Relaxed structures from a DFT study of the reaction O-SiMe2(NMe2)* + N2O → O-SiMe(NMe2)(OMe)* + N2 (oxidant's insertion; following O-H* + SiMe2(NMe2)2 → O-SiMe2(NMe2)* + HNMe2; the grafted Si is bonded to one O of the surface) on α-cristobalite SiO2(101) with 4.9 single silanols per nm²

They can include metastable forms and reference structures, such as a clean host or a free molecule. Learned potentials proposed many of the starting structures, and made any amorphous part.

A slab (C4H27N3O65Si33), relaxed in r2SCAN+rVV10 with the first 40 atoms held:
132
Lattice="12.8567 0 0 -2.0524 12.6918 0 0 0 27.5" pbc="T T F"
H 7.08 2.814 6
H 3.353 5.987 6
H -0.375 9.16 6
H 8.755 12.333 6
H 1.73 0.184 6.474
H 10.859 3.357 6.474
H 7.132 6.53 6.474
H 3.405 9.703 6.474
O 5.86 1.102 7.332
O 2.133 4.275 7.332
O 11.262 7.448 7.332
O 7.535 10.621 7.332
Si 6.589 2.542 7.355
Si 2.862 5.715 7.355
Si -0.866 8.888 7.355
Si 8.264 12.061 7.355
Si 2.254 0.295 7.843
O 9.267 0.518 7.773
Si 11.383 3.467 7.843
O 5.539 3.691 7.773
Si 7.656 6.64 7.843
O 1.812 6.864 7.773
Si 3.929 9.813 7.843
O 10.941 10.037 7.773
O 0 2.816 7.898
O 9.129 5.989 7.898
O 5.402 9.162 7.898
O 1.675 12.335 7.898
Si 5.232 0.017 8.345
O 2.383 1.84 8.29
Si 1.505 3.19 8.345
O 11.512 5.013 8.29
Si 10.634 6.363 8.345
O 7.785 8.186 8.29
Si 6.907 9.536 8.345
O 4.058 11.358 8.29
O 7.806 2.577 8.414
O 4.078 5.75 8.414
O 0.351 8.923 8.414
O 9.481 12.096 8.414
Si 9.103 1.721 8.844
Si 10.776 11.239 8.845
O 10.408 2.672 8.864
Si 5.379 4.889 8.852
O 6.679 5.849 8.863
Si 1.651 8.068 8.863
O 2.957 9.018 8.862
O -0.775 12.19 8.867
O 5.276 0.646 9.826
O 1.536 3.801 9.839
O 10.668 7.008 9.823
O 6.923 10.165 9.83
O 8.88 1.146 10.333
O 5.203 4.288 10.341
O 10.534 10.663 10.334
O 1.471 7.55 10.386
O 9.223 5.333 11.225
O 1.772 11.66 11.229
Si 4.604 0.385 11.265
O 0.061 2.186 11.3
Si 0.901 3.572 11.302
Si 10.005 6.749 11.265
O 5.49 8.523 11.295
Si 6.275 9.937 11.287
O 3.579 1.594 11.577
O -0.088 4.805 11.631
O 8.984 7.949 11.615
O 5.275 11.156 11.623
Si 9.403 1.352 11.846
Si 11.06 10.854 11.848
Si 5.684 4.503 11.873
Si 1.939 7.747 11.931
O 10.859 0.681 12.017
O -0.327 10.225 12.005
O 7.166 3.907 12.124
O 9.563 2.914 12.227
O 5.78 6.073 12.219
O 3.406 7.12 12.164
O -1.671 12.413 12.26
O 5.757 0.408 12.402
Si 12.383 1.087 12.358
O 2.062 3.55 12.426
Si 8.713 4.283 12.356
O 11.162 6.761 12.395
Si 4.964 7.452 12.4
O 2.037 9.299 12.382
O 7.454 9.953 12.395
Si 1.182 10.676 12.385
O 8.355 0.618 12.83
Si 3.397 2.688 12.762
O 4.647 3.716 12.83
Si -0.36 5.926 12.767
Si 8.763 9.081 12.752
O 10.04 10.073 12.838
Si 5.055 12.282 12.763
O 0.89 6.944 12.869
O 12.543 1.755 13.837
O 8.946 4.954 13.826
O 1.206 11.469 13.791
O 5.189 8.039 13.897
H 3.125 0.956 14.108
H 9.859 4.934 14.145
O 3.249 1.915 14.181
O -0.717 5.203 14.185
H 6.101 8.209 14.165
O 8.441 8.377 14.187
O 4.891 11.565 14.191
H 8.762 7.477 14.315
H -0.276 4.367 14.37
H -0.068 1.159 14.549
H 1.911 11.318 14.523
H 3.555 9.252 15.083
N -0.916 9.441 15.291
N -1.298 10.498 15.332
H 5.408 1.414 15.364
O -1.695 11.609 15.382
H 1.866 9.195 15.609
H 7.139 1.503 15.691
Si 4.366 11.867 15.713
C 2.855 9.601 15.842
N 2.797 11.073 15.844
C 6.212 0.996 15.975
H 5.76 10.048 16.622
H 3.167 9.206 16.816
H 0.922 11.098 16.784
H 6.551 11.612 16.808
H 1.783 12.643 16.821
C 5.59 11.097 16.874
C 1.905 11.562 16.898
H 6.01 1.246 17.019
H 5.255 11.147 17.913
H 2.269 11.317 17.904

A slab (C4H27N3O65Si33), relaxed in r2SCAN+rVV10 with the first 40 atoms held:
132
Lattice="12.8567 0 0 -2.0524 12.6918 0 0 0 27.5" pbc="T T F"
H 7.08 2.814 6
H 3.353 5.987 6
H -0.375 9.16 6
H 8.755 12.333 6
H 1.73 0.184 6.474
H 10.859 3.357 6.474
H 7.132 6.53 6.474
H 3.405 9.703 6.474
O 5.86 1.102 7.332
O 2.133 4.275 7.332
O 11.262 7.448 7.332
O 7.535 10.621 7.332
Si 6.589 2.542 7.355
Si 2.862 5.715 7.355
Si -0.866 8.888 7.355
Si 8.264 12.061 7.355
Si 2.254 0.295 7.843
O 9.267 0.518 7.773
Si 11.383 3.467 7.843
O 5.539 3.691 7.773
Si 7.656 6.64 7.843
O 1.812 6.864 7.773
Si 3.929 9.813 7.843
O 10.941 10.037 7.773
O 0 2.816 7.898
O 9.129 5.989 7.898
O 5.402 9.162 7.898
O 1.675 12.335 7.898
Si 5.232 0.017 8.345
O 2.383 1.84 8.29
Si 1.505 3.19 8.345
O 11.512 5.013 8.29
Si 10.634 6.363 8.345
O 7.785 8.186 8.29
Si 6.907 9.536 8.345
O 4.058 11.358 8.29
O 7.806 2.577 8.414
O 4.078 5.75 8.414
O 0.351 8.923 8.414
O 9.481 12.096 8.414
Si 9.107 1.721 8.847
Si 10.775 11.237 8.849
O 10.407 2.678 8.863
Si 5.376 4.888 8.854
O 6.678 5.846 8.864
Si 1.652 8.069 8.862
O 2.957 9.018 8.862
O -0.775 12.189 8.865
O 5.291 0.655 9.821
O 1.531 3.827 9.827
O 10.657 7.004 9.824
O 6.904 10.162 9.833
O 8.935 1.142 10.344
O 5.178 4.287 10.342
O 10.526 10.665 10.337
O 1.469 7.552 10.386
Si 4.598 0.376 11.245
O 0.062 2.169 11.238
O 9.154 5.371 11.225
O 1.777 11.646 11.177
Si 0.865 3.577 11.27
Si 9.971 6.769 11.259
O 5.488 8.52 11.323
Si 6.264 9.942 11.296
O 3.556 1.577 11.542
O -0.135 4.795 11.613
O 8.971 7.987 11.597
O 5.257 11.157 11.635
Si 9.4 1.391 11.872
Si 5.638 4.487 11.884
Si 1.916 7.752 11.936
Si 11.051 10.858 11.855
O -0.331 10.237 11.992
O 7.122 3.903 12.135
O 10.859 0.769 12.17
O 9.528 2.961 12.218
O 5.726 6.053 12.244
O 3.383 7.136 12.192
O -1.678 12.425 12.236
O 5.731 0.407 12.402
Si 12.418 1.117 12.37
O 2.022 3.555 12.401
Si 8.661 4.316 12.359
O 11.127 6.757 12.392
Si 4.945 7.454 12.424
O 2.012 9.303 12.39
O 7.45 9.987 12.394
Si 1.176 10.692 12.356
Si 3.339 2.663 12.723
O 8.33 0.64 12.821
O 4.604 3.668 12.83
Si -0.396 5.917 12.753
Si 8.751 9.102 12.755
O 10.04 10.075 12.845
Si 5.037 12.292 12.766
O 0.855 6.937 12.854
O 1.24 11.542 13.727
O -0.186 1.778 13.844
O 8.885 4.99 13.828
O 5.186 8.035 13.92
H 3.147 0.884 14.035
H 0.733 1.754 14.149
O 3.029 1.849 14.104
H 9.786 4.933 14.174
O -0.737 5.189 14.171
H 6.102 8.206 14.175
O 8.395 8.365 14.164
O 4.885 11.596 14.207
H -0.379 4.305 14.311
H 8.721 7.467 14.287
H 1.91 11.345 14.488
H 3.516 9.25 15.042
N 8.556 12.12 15.122
N 10.253 0.493 15.206
O 9.877 1.608 15.291
H 5.361 1.41 15.378
H 1.808 9.201 15.503
H 7.081 1.501 15.749
Si 4.315 11.861 15.722
C 2.791 9.594 15.778
N 2.742 11.065 15.802
C 6.151 0.987 16.004
H 5.687 10.027 16.622
H 0.814 11.121 16.628
H 3.061 9.183 16.758
C 1.804 11.541 16.824
H 1.722 12.628 16.788
C 5.494 11.063 16.908
H 6.456 11.578 16.927
H 5.921 1.224 17.045
H 2.104 11.242 17.836
H 5.096 11.063 17.926

A slab (C4H27N3O65Si33), relaxed in r2SCAN+rVV10 with the first 40 atoms held:
132
Lattice="12.8567 0 0 -2.0524 12.6918 0 0 0 27.5" pbc="T T F"
H 7.08 2.814 6
H 3.353 5.987 6
H -0.375 9.16 6
H 8.755 12.333 6
H 1.73 0.184 6.474
H 10.859 3.357 6.474
H 7.132 6.53 6.474
H 3.405 9.703 6.474
O 5.86 1.102 7.332
O 2.133 4.275 7.332
O 11.262 7.448 7.332
O 7.535 10.621 7.332
Si 6.589 2.542 7.355
Si 2.862 5.715 7.355
Si -0.866 8.888 7.355
Si 8.264 12.061 7.355
Si 2.254 0.295 7.843
O 9.267 0.518 7.773
Si 11.383 3.467 7.843
O 5.539 3.691 7.773
Si 7.656 6.64 7.843
O 1.812 6.864 7.773
Si 3.929 9.813 7.843
O 10.941 10.037 7.773
O 0 2.816 7.898
O 9.129 5.989 7.898
O 5.402 9.162 7.898
O 1.675 12.335 7.898
Si 5.232 0.017 8.345
O 2.383 1.84 8.29
Si 1.505 3.19 8.345
O 11.512 5.013 8.29
Si 10.634 6.363 8.345
O 7.785 8.186 8.29
Si 6.907 9.536 8.345
O 4.058 11.358 8.29
O 7.806 2.577 8.414
O 4.078 5.75 8.414
O 0.351 8.923 8.414
O 9.481 12.096 8.414
Si 9.103 1.721 8.842
O 10.41 2.671 8.867
Si 5.378 4.89 8.852
O 6.68 5.847 8.864
Si 1.651 8.068 8.861
O 2.957 9.018 8.862
Si 10.775 11.238 8.853
O -0.774 12.188 8.866
O 5.285 0.643 9.828
O 1.545 3.803 9.837
O 10.684 6.999 9.824
O 6.907 10.168 9.831
O 8.875 1.147 10.333
O 5.197 4.29 10.341
O 1.469 7.538 10.38
O 10.518 10.691 10.351
O 9.243 5.292 11.199
O 1.799 11.623 11.199
Si 4.615 0.356 11.265
O 0.142 2.106 11.267
Si 0.92 3.53 11.296
Si 10.017 6.714 11.257
O 5.503 8.486 11.279
Si 6.281 9.904 11.292
O 3.583 1.556 11.589
O -0.104 4.732 11.639
O 8.984 7.902 11.602
O 5.272 11.101 11.682
Si 9.397 1.339 11.845
Si 5.684 4.487 11.873
Si 1.935 7.723 11.925
Si 11.048 10.836 11.873
O 10.854 0.668 12.022
O -0.327 10.223 11.967
O 7.17 3.893 12.105
O 5.779 6.051 12.245
O 3.408 7.106 12.155
O 9.557 2.893 12.255
Si 8.714 4.269 12.345
O -1.71 12.384 12.348
O 5.765 0.374 12.408
Si 12.38 1.084 12.355
O 2.079 3.527 12.421
O 11.167 6.709 12.394
Si 4.965 7.436 12.398
O 2.016 9.27 12.389
O 7.473 9.91 12.382
Si 1.179 10.66 12.36
O 8.368 0.582 12.832
Si 3.409 2.66 12.766
O 4.661 3.683 12.828
Si -0.355 5.872 12.761
O 0.894 6.891 12.849
Si 8.768 9.022 12.754
O 10.053 10.002 12.843
Si 5.056 12.254 12.793
O 1.203 11.479 13.746
O 12.496 1.86 13.786
O 8.935 4.97 13.805
O 5.182 8.048 13.886
H 3.055 0.961 14.129
H 9.846 4.953 14.131
O 3.266 1.904 14.192
O -0.694 5.159 14.189
H 8.675 7.342 14.221
H 6.096 8.201 14.162
O 8.427 8.273 14.16
H -0.265 4.308 14.341
O 4.914 11.603 14.258
H 11.866 1.611 14.47
H 1.898 11.338 14.484
N 8.115 11.268 14.985
H 3.558 9.296 15.097
N 8.141 12.375 15.165
H 5.35 1.464 15.325
O 10.217 0.854 15.367
H 1.851 9.223 15.558
H 7.071 1.562 15.708
Si 4.305 11.927 15.748
C 2.826 9.641 15.828
N 2.75 11.11 15.824
C 6.135 1.058 15.968
H 0.808 11.159 16.615
H 5.808 10.21 16.715
H 3.102 9.252 16.816
C 1.79 11.593 16.82
H 1.699 12.678 16.762
H 5.899 1.322 17.001
C 5.456 11.199 17.014
H 6.33 11.832 17.179
H 2.076 11.315 17.843
H 4.948 11.1 17.977

A slab (C4H27N3O65Si33), relaxed in r2SCAN+rVV10 with the first 40 atoms held:
132
Lattice="12.8567 0 0 -2.0524 12.6918 0 0 0 27.5" pbc="T T F"
H 7.08 2.814 6
H 3.353 5.987 6
H -0.375 9.16 6
H 8.755 12.333 6
H 1.73 0.184 6.474
H 10.859 3.357 6.474
H 7.132 6.53 6.474
H 3.405 9.703 6.474
O 5.86 1.102 7.332
O 2.133 4.275 7.332
O 11.262 7.448 7.332
O 7.535 10.621 7.332
Si 6.589 2.542 7.355
Si 2.862 5.715 7.355
Si -0.866 8.888 7.355
Si 8.264 12.061 7.355
Si 2.254 0.294 7.843
O 9.266 0.518 7.774
Si 11.383 3.467 7.843
O 5.539 3.691 7.774
Si 7.656 6.64 7.843
O 1.812 6.864 7.774
Si 3.929 9.813 7.843
O 10.942 10.037 7.774
O 0 2.816 7.898
O 9.129 5.989 7.898
O 5.402 9.162 7.898
O 1.675 12.335 7.898
Si 5.232 0.017 8.345
O 2.383 1.84 8.29
Si 1.505 3.19 8.345
O 11.512 5.013 8.29
Si 10.634 6.363 8.345
O 7.785 8.186 8.29
Si 6.907 9.536 8.345
O 4.058 11.358 8.29
O 7.806 2.577 8.414
O 4.078 5.75 8.414
O 0.351 8.923 8.414
O 9.48 12.096 8.414
Si 9.107 1.723 8.849
Si 10.775 11.237 8.85
O 10.409 2.677 8.863
Si 5.375 4.888 8.853
O 6.679 5.844 8.866
Si 1.652 8.069 8.861
O 2.957 9.019 8.862
O -0.776 12.19 8.866
O 5.292 0.652 9.822
O 1.523 3.824 9.83
O 10.66 6.996 9.827
O 6.911 10.162 9.832
O 5.164 4.287 10.339
O 10.528 10.661 10.337
O 8.933 1.166 10.355
O 1.473 7.548 10.382
Si 4.597 0.368 11.244
O 0.072 2.156 11.247
O 9.19 5.337 11.237
O 1.768 11.641 11.172
Si 0.87 3.568 11.278
Si 9.99 6.747 11.268
O 5.505 8.5 11.309
Si 6.271 9.927 11.292
O 3.558 1.57 11.542
O -0.133 4.779 11.64
O 8.974 7.955 11.604
O 5.259 11.138 11.631
Si 9.397 1.377 11.889
Si 5.641 4.475 11.875
Si 1.929 7.75 11.929
Si 11.054 10.846 11.856
O -0.328 10.223 11.996
O 7.127 3.883 12.091
O 10.86 0.754 12.16
O 5.738 6.038 12.249
O 3.396 7.129 12.177
O -1.677 12.41 12.245
O 9.523 2.938 12.302
O 5.729 0.388 12.4
Si 12.417 1.102 12.373
O 2.035 3.548 12.402
Si 8.657 4.301 12.368
O 11.147 6.754 12.396
Si 4.957 7.442 12.416
O 2.027 9.301 12.38
O 7.456 9.965 12.392
Si 1.18 10.684 12.354
Si 3.347 2.655 12.725
O 8.321 0.621 12.821
O 4.617 3.655 12.83
Si -0.375 5.917 12.77
O 0.873 6.94 12.85
Si 8.756 9.078 12.753
O 10.04 10.059 12.843
Si 5.033 12.27 12.764
O 1.246 11.53 13.727
O -0.199 1.764 13.849
O 8.819 5.004 13.832
O 5.193 8.031 13.909
H 3.153 0.875 14.036
O 3.041 1.841 14.107
H 0.72 1.763 14.152
O -0.682 5.229 14.21
H 6.109 8.201 14.169
O 8.407 8.349 14.168
O 4.869 11.562 14.197
H -0.417 4.314 14.344
H 9.663 4.854 14.278
H 8.71 7.441 14.277
H 1.912 11.327 14.491
H 3.513 9.229 15.038
H 5.337 1.377 15.377
N 9.987 0.939 15.508
H 1.809 9.176 15.514
N 10.28 2.023 15.563
O 10.585 3.163 15.63
H 7.065 1.48 15.704
Si 4.318 11.836 15.716
C 2.794 9.571 15.781
N 2.745 11.042 15.807
C 6.144 0.964 15.988
H 5.686 10.008 16.631
H 0.823 11.093 16.649
H 3.074 9.159 16.758
C 1.814 11.517 16.836
H 6.482 11.565 16.848
H 1.729 12.602 16.799
C 5.517 11.055 16.891
H 5.938 1.21 17.032
H 2.124 11.22 17.846
H 5.158 11.094 17.923

A slab (C4H27NO65Si33), relaxed in r2SCAN+rVV10 with the first 40 atoms held:
130
Lattice="12.8567 0 0 -2.0524 12.6918 0 0 0 27.5" pbc="T T F"
H 7.08 2.814 6
H 3.353 5.987 6
H -0.375 9.16 6
H 8.755 12.333 6
H 1.73 0.184 6.474
H 10.859 3.357 6.474
H 7.132 6.53 6.474
H 3.405 9.703 6.474
O 5.86 1.102 7.332
O 2.133 4.275 7.332
O 11.262 7.448 7.332
O 7.535 10.621 7.332
Si 6.589 2.542 7.355
Si 2.862 5.715 7.355
Si -0.866 8.888 7.355
Si 8.264 12.061 7.355
Si 2.254 0.295 7.843
O 9.267 0.518 7.773
Si 11.383 3.467 7.843
O 5.539 3.691 7.773
Si 7.656 6.64 7.843
O 1.812 6.864 7.773
Si 3.929 9.813 7.843
O 10.941 10.037 7.773
O 0 2.816 7.898
O 9.129 5.989 7.898
O 5.402 9.162 7.898
O 1.675 12.335 7.898
Si 5.232 0.017 8.345
O 2.383 1.84 8.29
Si 1.505 3.19 8.345
O 11.512 5.013 8.29
Si 10.634 6.363 8.345
O 7.785 8.186 8.29
Si 6.907 9.536 8.345
O 4.058 11.358 8.29
O 7.806 2.577 8.414
O 4.078 5.75 8.414
O 0.351 8.923 8.414
O 9.481 12.096 8.414
Si 9.108 1.721 8.847
Si 5.379 4.891 8.847
Si 10.774 11.236 8.848
O 10.407 2.678 8.863
O 6.679 5.85 8.864
Si 1.651 8.066 8.858
O 2.954 9.02 8.863
O -0.774 12.187 8.867
O 5.239 0.648 9.829
O 1.548 3.822 9.829
O 10.675 7.01 9.82
O 6.9 10.178 9.83
O 8.942 1.143 10.347
O 5.21 4.283 10.333
O 10.507 10.656 10.329
O 1.477 7.507 10.366
O 0.137 2.125 11.242
O 9.218 5.341 11.217
Si 4.61 0.401 11.293
Si 0.9 3.552 11.278
Si 10.012 6.751 11.26
O 5.498 8.534 11.307
Si 6.288 9.945 11.303
O 1.818 11.658 11.309
O 3.589 1.601 11.648
O -0.134 4.747 11.616
O 8.991 7.947 11.611
O 5.288 11.149 11.704
Si 11.084 10.817 11.831
Si 9.461 1.37 11.863
Si 5.704 4.509 11.857
Si 1.955 7.693 11.906
O -0.304 10.167 11.891
O 10.919 0.734 12.11
O 7.176 3.893 12.119
O 3.43 7.075 12.137
O 9.588 2.938 12.227
O 5.824 6.079 12.194
O -1.625 12.374 12.236
Si 8.72 4.292 12.35
O 2.056 9.244 12.342
O 5.811 0.476 12.376
Si 12.475 1.069 12.364
O 2.048 3.573 12.418
O 11.172 6.744 12.388
Si 4.979 7.441 12.39
O 7.489 9.966 12.385
Si 1.176 10.608 12.378
Si -0.363 5.884 12.747
O 8.405 0.635 12.839
Si 3.388 2.741 12.786
O 4.662 3.743 12.824
O 0.91 6.874 12.839
Si 8.784 9.078 12.753
O 10.082 10.038 12.84
Si 5.08 12.332 12.782
O -0.155 1.726 13.84
O 8.935 4.96 13.825
O 1.082 11.273 13.831
O 5.19 8.007 13.897
H 9.849 4.944 14.145
H 0.736 1.629 14.202
O 3.11 2.1 14.247
O -0.721 5.172 14.172
H 6.103 8.166 14.171
O 8.422 8.364 14.174
H -0.324 4.31 14.337
H 8.76 7.473 14.312
O 4.852 11.736 14.266
H 6.818 2.259 14.513
H 1.804 11.258 14.522
H 3.809 1.55 14.644
H 3.776 9.469 15.093
C 6.219 2.21 15.426
H 5.523 3.046 15.429
O 5.451 0.998 15.468
H 2.126 9.168 15.646
Si 4.115 12.215 15.64
C 3.051 9.708 15.87
N 2.779 11.15 15.901
H 6.873 2.284 16.298
H 0.857 10.997 16.729
H 8.261 0.203 16.755
H 3.431 9.346 16.834
C 1.807 11.497 16.94
H 1.631 12.572 16.947
C 5.377 12.227 16.988
H 5.795 11.225 17.107
H 2.145 11.184 17.936
H 4.95 12.532 17.946

A slab (C4H27NO65Si33), relaxed in r2SCAN+rVV10 with the first 40 atoms held:
130
Lattice="12.8567 0 0 -2.0524 12.6918 0 0 0 27.5" pbc="T T F"
H 7.08 2.814 6
H 3.353 5.987 6
H -0.375 9.16 6
H 8.755 12.333 6
H 1.73 0.184 6.474
H 10.859 3.357 6.474
H 7.132 6.53 6.474
H 3.405 9.703 6.474
O 5.86 1.102 7.332
O 2.133 4.275 7.332
O 11.262 7.448 7.332
O 7.535 10.621 7.332
Si 6.589 2.542 7.355
Si 2.862 5.715 7.355
Si -0.866 8.888 7.355
Si 8.264 12.061 7.355
Si 2.254 0.294 7.843
O 9.266 0.518 7.774
Si 11.383 3.467 7.843
O 5.539 3.691 7.774
Si 7.656 6.64 7.843
O 1.812 6.864 7.774
Si 3.929 9.813 7.843
O 10.942 10.037 7.774
O 0 2.816 7.898
O 9.129 5.989 7.898
O 5.402 9.162 7.898
O 1.675 12.335 7.898
Si 5.232 0.017 8.345
O 2.383 1.84 8.29
Si 1.505 3.19 8.345
O 11.512 5.013 8.29
Si 10.634 6.363 8.345
O 7.785 8.186 8.29
Si 6.907 9.536 8.345
O 4.058 11.358 8.29
O 7.806 2.577 8.414
O 4.078 5.75 8.414
O 0.351 8.923 8.414
O 9.48 12.096 8.414
Si 9.107 1.721 8.848
O 10.408 2.677 8.863
Si 5.376 4.888 8.854
O 6.678 5.847 8.865
Si 1.651 8.069 8.862
O 2.957 9.018 8.862
Si 10.776 11.238 8.85
O -0.775 12.19 8.865
O 5.282 0.653 9.821
O 1.532 3.826 9.827
O 10.659 7.006 9.823
O 6.908 10.161 9.834
O 8.928 1.15 10.348
O 5.183 4.283 10.341
O 10.532 10.673 10.343
O 1.466 7.552 10.386
Si 4.588 0.382 11.247
O 0.065 2.166 11.237
O 9.16 5.365 11.22
O 1.767 11.651 11.195
Si 0.866 3.575 11.27
Si 9.973 6.765 11.256
O 5.472 8.527 11.313
Si 6.257 9.944 11.292
O 3.55 1.586 11.543
O -0.138 4.793 11.608
O 8.97 7.983 11.592
O 5.258 11.168 11.625
Si 9.399 1.389 11.877
Si 5.641 4.491 11.881
Si 1.912 7.75 11.936
Si 11.049 10.867 11.864
O -0.337 10.241 12.015
O 7.124 3.909 12.142
O 10.858 0.762 12.151
O 9.528 2.959 12.234
O 5.73 6.06 12.229
O 3.379 7.131 12.189
O -1.68 12.431 12.257
O 5.729 0.422 12.395
Si 12.41 1.123 12.375
O 2.021 3.56 12.404
Si 8.666 4.317 12.36
O 11.126 6.756 12.391
Si 4.94 7.455 12.414
O 2.008 9.299 12.392
O 7.437 9.974 12.4
Si 1.175 10.691 12.374
Si 3.34 2.672 12.726
Si -0.397 5.913 12.75
Si 8.747 9.097 12.748
O 8.325 0.646 12.825
O 4.604 3.679 12.828
O 10.024 10.084 12.845
Si 5.031 12.303 12.755
O 0.852 6.932 12.854
O -0.21 1.806 13.84
O 8.896 5.005 13.824
O 1.249 11.529 13.751
O 5.186 8.032 13.911
H 3.158 0.896 14.049
O 3.045 1.861 14.111
H 0.697 1.763 14.171
H 9.806 4.973 14.152
O -0.747 5.181 14.165
H 6.103 8.187 14.171
O 8.404 8.361 14.163
O 4.854 11.596 14.188
H -0.393 4.295 14.301
H 8.721 7.458 14.277
H 1.917 11.331 14.515
H 3.57 9.271 15.043
H 6.741 10.347 15.42
H 5.34 1.427 15.466
H 1.886 9.168 15.575
H 7.081 1.513 15.745
Si 4.317 11.885 15.703
C 2.865 9.596 15.807
N 2.77 11.065 15.825
C 6.165 0.992 16.035
C 6.371 10.251 16.442
H 5.945 9.252 16.574
H 0.864 11.075 16.702
O 5.399 11.247 16.736
H 3.192 9.206 16.778
H 1.739 12.604 16.836
C 1.848 11.52 16.872
H 5.995 1.193 17.094
H 7.204 10.374 17.134
H 2.187 11.231 17.873
